Relaxed structures from a DFT study of NiCp2 adsorbed on Ru(0001), with a full layer of H in fcc hollows

They can include metastable forms and reference structures, such as a clean host or a free molecule. Learned potentials proposed many of the starting structures, and made any amorphous part.

A slab (C10H26NiRu64, net moment 1.5 μB), relaxed in r2SCAN+rVV10 with the first 32 atoms held:
101
Lattice="10.788 0 0 -5.394 9.3427 0 0 0 28" pbc="T T F"
Ru 0 1.557 5
Ru 2.697 1.557 5
Ru 5.394 1.557 5
Ru 8.091 1.557 5
Ru -1.349 3.893 5
Ru 1.349 3.893 5
Ru 4.045 3.893 5
Ru 6.743 3.893 5
Ru -2.697 6.229 5
Ru 0 6.229 5
Ru 2.697 6.229 5
Ru 5.394 6.229 5
Ru -4.045 8.564 5
Ru -1.349 8.564 5
Ru 1.349 8.564 5
Ru 4.045 8.564 5
Ru 1.349 0.779 7.126
Ru 4.045 0.779 7.126
Ru 6.743 0.779 7.126
Ru 9.44 0.779 7.126
Ru 0 3.114 7.126
Ru 2.697 3.114 7.126
Ru 5.394 3.114 7.126
Ru 8.091 3.114 7.126
Ru -1.349 5.45 7.126
Ru 1.349 5.45 7.126
Ru 4.045 5.45 7.126
Ru 6.743 5.45 7.126
Ru -2.697 7.786 7.126
Ru 0 7.786 7.126
Ru 2.697 7.786 7.126
Ru 5.394 7.786 7.126
Ru 0.005 1.554 9.233
Ru 2.703 1.555 9.233
Ru 5.399 1.553 9.23
Ru 8.096 1.555 9.232
Ru -1.344 3.891 9.232
Ru 1.354 3.891 9.232
Ru 4.051 3.89 9.235
Ru 6.747 3.89 9.235
Ru -2.692 6.226 9.231
Ru 0.005 6.227 9.231
Ru 2.701 6.226 9.231
Ru 5.399 6.226 9.234
Ru -4.04 8.561 9.232
Ru -1.343 8.561 9.231
Ru 1.353 8.561 9.231
Ru 4.05 8.561 9.232
Ru 1.356 0.774 11.337
Ru 4.053 0.774 11.338
Ru 6.75 0.774 11.337
Ru 9.447 0.775 11.337
Ru 0.007 3.111 11.337
Ru 2.702 3.108 11.337
Ru 5.402 3.11 11.336
Ru 8.102 3.108 11.336
Ru -1.341 5.446 11.338
Ru 1.357 5.446 11.338
Ru 4.054 5.445 11.337
Ru 6.75 5.446 11.337
Ru -2.689 7.782 11.338
Ru 0.008 7.781 11.337
Ru 2.705 7.781 11.338
Ru 5.402 7.784 11.337
H 5.404 4.667 12.346
H 5.405 -0.001 12.377
H -1.338 2.33 12.377
H 1.359 2.331 12.376
H 4.041 2.32 12.366
H 6.764 2.319 12.364
H -2.676 4.665 12.365
H 0.01 4.669 12.375
H 2.697 4.665 12.367
H -4.036 7.014 12.368
H -1.341 6.999 12.376
H 1.361 7 12.377
H 4.055 7.012 12.367
H -5.384 9.336 12.376
H -2.682 9.335 12.376
H 2.704 9.336 12.375
H 5.375 2.209 14.833
C 5.435 3.286 14.861
H 7.637 3.666 14.862
H 3.29 3.908 14.902
C 6.63 4.056 14.883
C 4.333 4.185 14.904
C 6.268 5.43 14.925
C 4.847 5.509 14.94
H 6.951 6.265 14.951
H 4.262 6.416 14.976
Ni 5.516 4.436 16.676
H 5.696 2.094 18.347
C 5.618 3.169 18.407
H 3.411 3.51 18.415
H 7.751 3.829 18.394
C 4.41 3.917 18.443
C 6.704 4.085 18.432
C 4.749 5.297 18.49
C 6.167 5.401 18.482
H 4.053 6.121 18.504
H 6.736 6.318 18.49

A slab (C10H26NiRu64, net moment 1.6 μB), relaxed in r2SCAN+rVV10 with the first 32 atoms held:
101
Lattice="10.788 0 0 -5.394 9.3427 0 0 0 28" pbc="T T F"
Ru 0 1.557 5
Ru 2.697 1.557 5
Ru 5.394 1.557 5
Ru 8.091 1.557 5
Ru -1.349 3.893 5
Ru 1.349 3.893 5
Ru 4.045 3.893 5
Ru 6.743 3.893 5
Ru -2.697 6.229 5
Ru 0 6.229 5
Ru 2.697 6.229 5
Ru 5.394 6.229 5
Ru -4.045 8.564 5
Ru -1.349 8.564 5
Ru 1.349 8.564 5
Ru 4.045 8.564 5
Ru 1.349 0.779 7.126
Ru 4.045 0.779 7.126
Ru 6.743 0.779 7.126
Ru 9.44 0.779 7.126
Ru 0 3.114 7.126
Ru 2.697 3.114 7.126
Ru 5.394 3.114 7.126
Ru 8.091 3.114 7.126
Ru -1.349 5.45 7.126
Ru 1.349 5.45 7.126
Ru 4.045 5.45 7.126
Ru 6.743 5.45 7.126
Ru -2.697 7.786 7.126
Ru 0 7.786 7.126
Ru 2.697 7.786 7.126
Ru 5.394 7.786 7.126
Ru 0.005 1.555 9.232
Ru 2.702 1.554 9.232
Ru 5.399 1.554 9.233
Ru 8.096 1.554 9.231
Ru -1.343 3.889 9.231
Ru 1.354 3.89 9.232
Ru 4.051 3.89 9.233
Ru 6.748 3.89 9.233
Ru -2.692 6.225 9.232
Ru 0.004 6.226 9.235
Ru 2.702 6.226 9.232
Ru 5.399 6.226 9.231
Ru -4.04 8.562 9.233
Ru -1.343 8.562 9.232
Ru 1.354 8.562 9.231
Ru 4.051 8.562 9.232
Ru 1.356 0.773 11.338
Ru 4.054 0.774 11.338
Ru 6.75 0.774 11.338
Ru 9.448 0.774 11.337
Ru 0.008 3.108 11.336
Ru 2.704 3.111 11.338
Ru 5.402 3.11 11.337
Ru 8.099 3.111 11.338
Ru -1.341 5.445 11.335
Ru 1.357 5.445 11.336
Ru 4.052 5.446 11.338
Ru 6.751 5.445 11.338
Ru -2.691 7.782 11.335
Ru 0.008 7.783 11.335
Ru 2.707 7.782 11.336
Ru 5.403 7.782 11.337
H 5.405 0.009 12.373
H -1.337 2.334 12.376
H 1.357 2.334 12.376
H 4.054 2.329 12.374
H 6.756 2.328 12.374
H 0.009 4.661 12.355
H 2.715 4.661 12.374
H 5.405 4.668 12.375
H 8.09 4.658 12.373
H -4.032 6.999 12.377
H -1.339 7.001 12.351
H 1.364 7.005 12.354
H 4.051 7 12.376
H -5.383 9.337 12.376
H -2.683 9.336 12.376
H 2.704 9.334 12.376
H -0.601 4.126 14.95
C -0.438 5.193 14.946
H 1.791 5.36 14.93
C 0.826 5.845 14.934
C 0.595 7.248 14.93
C -0.81 7.463 14.942
H 1.354 8.015 14.922
H -1.305 8.422 14.941
H -2.514 6.019 14.958
C -1.449 6.193 14.951
Ni -0.241 6.394 16.715
H 1.697 7.642 18.447
H -1.045 4.263 18.483
H 1.554 4.956 18.456
C -0.657 5.269 18.498
C 0.716 5.636 18.484
H -2.508 6.52 18.494
C -1.43 6.463 18.503
C 0.792 7.055 18.479
C -0.535 7.566 18.491
H -0.813 8.608 18.471

A slab (C10H26NiRu64, net moment 1.7 μB), relaxed in r2SCAN+rVV10 with the first 32 atoms held:
101
Lattice="10.788 0 0 -5.394 9.3427 0 0 0 28" pbc="T T F"
Ru 0 1.557 5
Ru 2.697 1.557 5
Ru 5.394 1.557 5
Ru 8.091 1.557 5
Ru -1.349 3.893 5
Ru 1.349 3.893 5
Ru 4.045 3.893 5
Ru 6.743 3.893 5
Ru -2.697 6.229 5
Ru 0 6.229 5
Ru 2.697 6.229 5
Ru 5.394 6.229 5
Ru -4.045 8.564 5
Ru -1.349 8.564 5
Ru 1.349 8.564 5
Ru 4.045 8.564 5
Ru 1.349 0.779 7.126
Ru 4.045 0.779 7.126
Ru 6.743 0.779 7.126
Ru 9.44 0.779 7.126
Ru 0 3.114 7.126
Ru 2.697 3.114 7.126
Ru 5.394 3.114 7.126
Ru 8.091 3.114 7.126
Ru -1.349 5.45 7.126
Ru 1.349 5.45 7.126
Ru 4.045 5.45 7.126
Ru 6.743 5.45 7.126
Ru -2.697 7.786 7.126
Ru 0 7.786 7.126
Ru 2.697 7.786 7.126
Ru 5.394 7.786 7.126
Ru 0.004 1.555 9.232
Ru 2.702 1.555 9.231
Ru 5.399 1.555 9.233
Ru 8.096 1.554 9.232
Ru -1.343 3.89 9.232
Ru 1.353 3.89 9.234
Ru 4.051 3.89 9.233
Ru 6.747 3.89 9.233
Ru -2.692 6.226 9.232
Ru 0.005 6.226 9.233
Ru 2.702 6.226 9.234
Ru 5.399 6.225 9.231
Ru -4.041 8.562 9.23
Ru -1.344 8.562 9.232
Ru 1.354 8.562 9.232
Ru 4.05 8.562 9.232
Ru 1.358 0.774 11.334
Ru 4.053 0.775 11.338
Ru 6.752 0.774 11.338
Ru 9.445 0.776 11.337
Ru 0.006 3.111 11.338
Ru 2.706 3.11 11.338
Ru 5.402 3.11 11.338
Ru 8.1 3.109 11.338
Ru -1.339 5.444 11.336
Ru 1.356 5.446 11.339
Ru 4.054 5.444 11.338
Ru 6.749 5.445 11.338
Ru -2.691 7.782 11.334
Ru 0.01 7.781 11.336
Ru 2.703 7.782 11.338
Ru 5.403 7.78 11.334
H -1.337 2.328 12.378
H 1.359 2.331 12.37
H 4.056 2.326 12.378
H 6.754 2.329 12.374
H -2.689 4.665 12.371
H 0.009 4.665 12.378
H 2.709 4.665 12.375
H 5.408 4.667 12.378
H -4.035 7.002 12.373
H -1.336 7 12.359
H 1.358 7.003 12.378
H 4.056 7.001 12.371
H -5.385 9.337 12.358
H -2.687 9.336 12.373
H 0.01 9.339 12.372
H 2.71 9.337 12.378
H 1.151 0.899 14.421
H -2.594 6.159 14.405
H 5.167 7.935 14.44
H -1.217 8.465 14.424
C 0.819 0.37 15.303
C -2.256 6.684 15.286
C -1.525 7.908 15.297
C 5.482 8.489 15.313
Ni -3.412 8.196 16.273
C 1.055 0.752 16.648
C -2.482 6.296 16.632
C -1.3 8.275 16.648
C 5.267 8.116 16.665
H 1.6 1.625 16.972
H -3.024 5.421 16.956
H 4.76 7.226 17.003
H -0.791 9.163 16.987
C -1.902 7.285 17.477
C -4.913 9.103 17.493
H -1.922 7.288 18.556
H -4.885 9.094 18.572

A slab (C10H26NiRu64, net moment 0.5 μB), relaxed in r2SCAN+rVV10 with the first 32 atoms held:
101
Lattice="10.788 0 0 -5.394 9.3427 0 0 0 28" pbc="T T F"
Ru 0 1.557 5
Ru 2.697 1.557 5
Ru 5.394 1.557 5
Ru 8.091 1.557 5
Ru -1.349 3.893 5
Ru 1.349 3.893 5
Ru 4.045 3.893 5
Ru 6.743 3.893 5
Ru -2.697 6.229 5
Ru 0 6.229 5
Ru 2.697 6.229 5
Ru 5.394 6.229 5
Ru -4.045 8.564 5
Ru -1.349 8.564 5
Ru 1.349 8.564 5
Ru 4.045 8.564 5
Ru 1.349 0.779 7.126
Ru 4.045 0.779 7.126
Ru 6.743 0.779 7.126
Ru 9.44 0.779 7.126
Ru 0 3.114 7.126
Ru 2.697 3.114 7.126
Ru 5.394 3.114 7.126
Ru 8.091 3.114 7.126
Ru -1.349 5.45 7.126
Ru 1.349 5.45 7.126
Ru 4.045 5.45 7.126
Ru 6.743 5.45 7.126
Ru -2.697 7.786 7.126
Ru 0 7.786 7.126
Ru 2.697 7.786 7.126
Ru 5.394 7.786 7.126
Ru 0.004 1.557 9.233
Ru 2.703 1.556 9.232
Ru 5.398 1.555 9.238
Ru 8.096 1.555 9.236
Ru -1.341 3.889 9.232
Ru 1.354 3.89 9.234
Ru 4.05 3.889 9.233
Ru 6.749 3.893 9.239
Ru -2.69 6.224 9.224
Ru 0.008 6.225 9.232
Ru 2.7 6.226 9.233
Ru 5.397 6.224 9.226
Ru -4.04 8.564 9.225
Ru -1.346 8.559 9.238
Ru 1.354 8.562 9.236
Ru 4.051 8.561 9.243
Ru 1.359 0.759 11.338
Ru 4.054 0.774 11.341
Ru 6.751 0.775 11.34
Ru 9.442 0.772 11.341
Ru 0.007 3.112 11.341
Ru 2.705 3.11 11.342
Ru 5.404 3.111 11.341
Ru 8.097 3.108 11.341
Ru 1.355 5.445 11.342
Ru -1.356 5.453 11.339
Ru 4.069 5.453 11.341
Ru 6.751 5.46 11.302
Ru -2.703 7.774 11.3
Ru 0.011 7.784 11.338
Ru 2.705 7.787 11.342
Ru 5.415 7.772 11.309
H -1.333 2.334 12.38
H 1.359 2.324 12.371
H 4.052 2.33 12.381
H 6.755 2.337 12.381
H -2.689 4.691 12.374
H 0.003 4.67 12.374
H 2.711 4.667 12.371
H 5.406 4.693 12.377
H -1.358 6.994 12.36
H 1.355 6.996 12.382
H 4.065 6.991 12.371
H -5.371 9.338 12.361
H -2.709 9.323 12.376
H 0.006 9.335 12.377
H 2.714 9.334 12.388
H 6.646 7.052 13.574
H -1.337 5.758 14.547
H -0.763 8.376 14.507
C 6.372 7.271 14.602
H 1.317 0.121 14.675
H 4.553 6.273 15.249
C -4.353 8.548 15.181
C -1.31 6.405 15.412
C -0.993 7.802 15.393
H 6.014 5.302 15.464
C 5.627 6.321 15.503
Ni -2.961 7.468 16.118
C -4.659 8.395 16.583
C -1.065 8.293 16.72
C -1.598 6.042 16.751
C 5.888 7.027 16.814
H -0.894 9.313 17.027
H -1.871 5.059 17.1
H -4.661 9.184 17.321
C -1.455 7.218 17.561
H 5.671 6.608 17.787
H -1.629 7.273 18.625

The free adsorbate (C10H10Ni, net moment 2 μB), relaxed in r2SCAN+rVV10:
21
C10H10Ni
Ni 0 0.001 0
C 1.118 -0.363 -1.825
C -0.068 -1.146 -1.843
C -1.179 -0.261 -1.806
C -0.68 1.069 -1.765
C 0.739 1.006 -1.777
H 2.128 -0.742 -1.831
H -0.116 -2.224 -1.863
H -2.219 -0.549 -1.794
H -1.275 1.968 -1.718
H 1.412 1.849 -1.741
C -0.755 0.871 1.84
C 0.663 0.958 1.833
C 1.184 -0.362 1.784
C 0.088 -1.267 1.761
C -1.11 -0.505 1.796
H -1.442 1.703 1.862
H 1.242 1.869 1.847
H 2.229 -0.631 1.753
H 0.155 -2.342 1.71
H -2.114 -0.9 1.776

A slab (C10H26NiRu64, net moment 1.4 μB), relaxed in rev-vdW-DF2 with the first 32 atoms held:
101
Lattice="10.8452 0 0 -5.4226 9.3922 0 0 0 28.1484" pbc="T T F"
Ru 0 1.565 5.027
Ru 2.711 1.565 5.027
Ru 5.423 1.565 5.027
Ru 8.134 1.565 5.027
Ru -1.356 3.914 5.027
Ru 1.356 3.914 5.027
Ru 4.066 3.914 5.027
Ru 6.779 3.914 5.027
Ru -2.711 6.262 5.027
Ru 0 6.262 5.027
Ru 2.711 6.262 5.027
Ru 5.423 6.262 5.027
Ru -4.066 8.609 5.027
Ru -1.356 8.609 5.027
Ru 1.356 8.609 5.027
Ru 4.066 8.609 5.027
Ru 1.356 0.783 7.164
Ru 4.066 0.783 7.164
Ru 6.779 0.783 7.164
Ru 9.49 0.783 7.164
Ru 0 3.131 7.164
Ru 2.711 3.131 7.164
Ru 5.423 3.131 7.164
Ru 8.134 3.131 7.164
Ru -1.356 5.479 7.164
Ru 1.356 5.479 7.164
Ru 4.066 5.479 7.164
Ru 6.779 5.479 7.164
Ru -2.711 7.827 7.164
Ru 0 7.827 7.164
Ru 2.711 7.827 7.164
Ru 5.423 7.827 7.164
Ru 0.005 1.563 9.282
Ru 2.717 1.563 9.281
Ru 5.427 1.561 9.278
Ru 8.138 1.563 9.281
Ru -1.351 3.911 9.28
Ru 1.361 3.911 9.28
Ru 4.072 3.911 9.281
Ru 6.783 3.91 9.282
Ru -2.706 6.259 9.279
Ru 0.004 6.259 9.28
Ru 2.715 6.26 9.279
Ru 5.427 6.259 9.281
Ru -4.062 8.607 9.281
Ru -1.351 8.607 9.28
Ru 1.36 8.607 9.28
Ru 4.071 8.606 9.281
Ru 1.363 0.779 11.396
Ru 4.073 0.778 11.396
Ru 6.785 0.778 11.396
Ru 9.496 0.779 11.396
Ru 0.007 3.127 11.396
Ru 2.715 3.125 11.395
Ru 5.429 3.126 11.394
Ru 8.144 3.125 11.395
Ru -1.349 5.475 11.396
Ru 1.362 5.476 11.396
Ru 4.075 5.475 11.395
Ru 6.784 5.475 11.395
Ru -2.704 7.824 11.397
Ru 0.007 7.823 11.396
Ru 2.718 7.823 11.397
Ru 5.43 7.826 11.395
H 5.432 -0.001 12.444
H -1.347 2.344 12.445
H 1.366 2.344 12.444
H 4.067 2.336 12.433
H 6.795 2.336 12.433
H -2.696 4.69 12.435
H 0.009 4.694 12.443
H 2.712 4.691 12.433
H 5.431 4.692 12.412
H -4.058 7.047 12.436
H -1.349 7.037 12.444
H 1.367 7.037 12.444
H 4.075 7.047 12.434
H -5.414 9.385 12.444
H -2.698 9.385 12.444
H 2.717 9.386 12.443
H 5.366 2.255 14.908
C 5.39 3.341 14.931
H 3.212 3.892 14.936
H 7.589 3.797 14.952
C 4.253 4.206 14.953
C 6.562 4.156 14.962
C 6.152 5.522 14.987
C 4.723 5.553 14.982
H 4.103 6.446 14.997
H 6.81 6.387 15.007
Ni 5.407 4.516 16.735
H 5.354 2.174 18.433
C 5.374 3.26 18.479
H 7.571 3.723 18.486
H 3.196 3.803 18.46
C 4.235 4.119 18.493
C 6.544 4.077 18.506
C 6.128 5.442 18.538
C 4.701 5.468 18.53
H 6.782 6.309 18.544
H 4.079 6.359 18.53

A slab (C10H26NiRu64, net moment 1.6 μB), relaxed in vdW-DF2 with the first 32 atoms held:
101
Lattice="11.1785 0 0 -5.5893 9.6809 0 0 0 29.0136" pbc="T T F"
Ru 0 1.613 5.181
Ru 2.795 1.613 5.181
Ru 5.589 1.613 5.181
Ru 8.384 1.613 5.181
Ru -1.398 4.034 5.181
Ru 1.398 4.034 5.181
Ru 4.191 4.034 5.181
Ru 6.987 4.034 5.181
Ru -2.795 6.455 5.181
Ru 0 6.455 5.181
Ru 2.795 6.455 5.181
Ru 5.589 6.455 5.181
Ru -4.191 8.874 5.181
Ru -1.398 8.874 5.181
Ru 1.398 8.874 5.181
Ru 4.191 8.874 5.181
Ru 1.398 0.807 7.384
Ru 4.191 0.807 7.384
Ru 6.987 0.807 7.384
Ru 9.782 0.807 7.384
Ru 0 3.227 7.384
Ru 2.795 3.227 7.384
Ru 5.589 3.227 7.384
Ru 8.384 3.227 7.384
Ru -1.398 5.647 7.384
Ru 1.398 5.647 7.384
Ru 4.191 5.647 7.384
Ru 6.987 5.647 7.384
Ru -2.795 8.068 7.384
Ru 0 8.068 7.384
Ru 2.795 8.068 7.384
Ru 5.589 8.068 7.384
Ru 0.006 1.611 9.567
Ru 2.8 1.611 9.566
Ru 5.595 1.609 9.564
Ru 8.389 1.611 9.566
Ru -1.392 4.031 9.566
Ru 1.403 4.031 9.566
Ru 4.197 4.031 9.566
Ru 6.993 4.03 9.566
Ru -2.788 6.452 9.564
Ru 0.005 6.452 9.565
Ru 2.799 6.452 9.564
Ru 5.595 6.452 9.566
Ru -4.186 8.871 9.566
Ru -1.392 8.871 9.566
Ru 1.402 8.871 9.566
Ru 4.197 8.871 9.566
Ru 1.404 0.803 11.747
Ru 4.199 0.804 11.748
Ru 6.993 0.804 11.747
Ru 9.788 0.803 11.746
Ru 0.006 3.224 11.747
Ru 2.8 3.222 11.747
Ru 5.596 3.222 11.743
Ru 8.393 3.222 11.745
Ru -1.391 5.644 11.747
Ru 1.404 5.644 11.748
Ru 4.198 5.644 11.743
Ru 6.994 5.645 11.742
Ru -2.788 8.064 11.748
Ru 0.007 8.064 11.747
Ru 2.801 8.064 11.748
Ru 5.596 8.067 11.746
H 5.595 4.838 12.742
H 5.596 -0.001 12.772
H -1.392 2.418 12.773
H 1.405 2.418 12.773
H 4.193 2.413 12.768
H 6.999 2.414 12.767
H -2.784 4.835 12.765
H 0.006 4.84 12.771
H 2.796 4.837 12.767
H -4.185 7.264 12.766
H -1.393 7.256 12.773
H 1.406 7.256 12.773
H 4.197 7.263 12.767
H -5.583 9.676 12.773
H -2.786 9.676 12.771
H 2.798 9.676 12.771
H 6.23 2.583 15.514
H 3.701 3.527 15.515
C 5.941 3.622 15.528
C 4.6 4.122 15.531
C 6.831 4.743 15.537
H 7.909 4.697 15.528
C 4.661 5.552 15.537
C 6.04 5.935 15.543
H 3.816 6.223 15.533
H 6.418 6.946 15.539
Ni 5.616 4.784 17.397
H 6.264 2.572 19.246
H 3.723 3.482 19.256
C 5.961 3.607 19.262
C 4.614 4.089 19.267
C 6.836 4.739 19.266
H 7.914 4.707 19.253
C 4.657 5.519 19.274
C 6.03 5.921 19.274
H 3.804 6.179 19.27
H 6.394 6.936 19.268
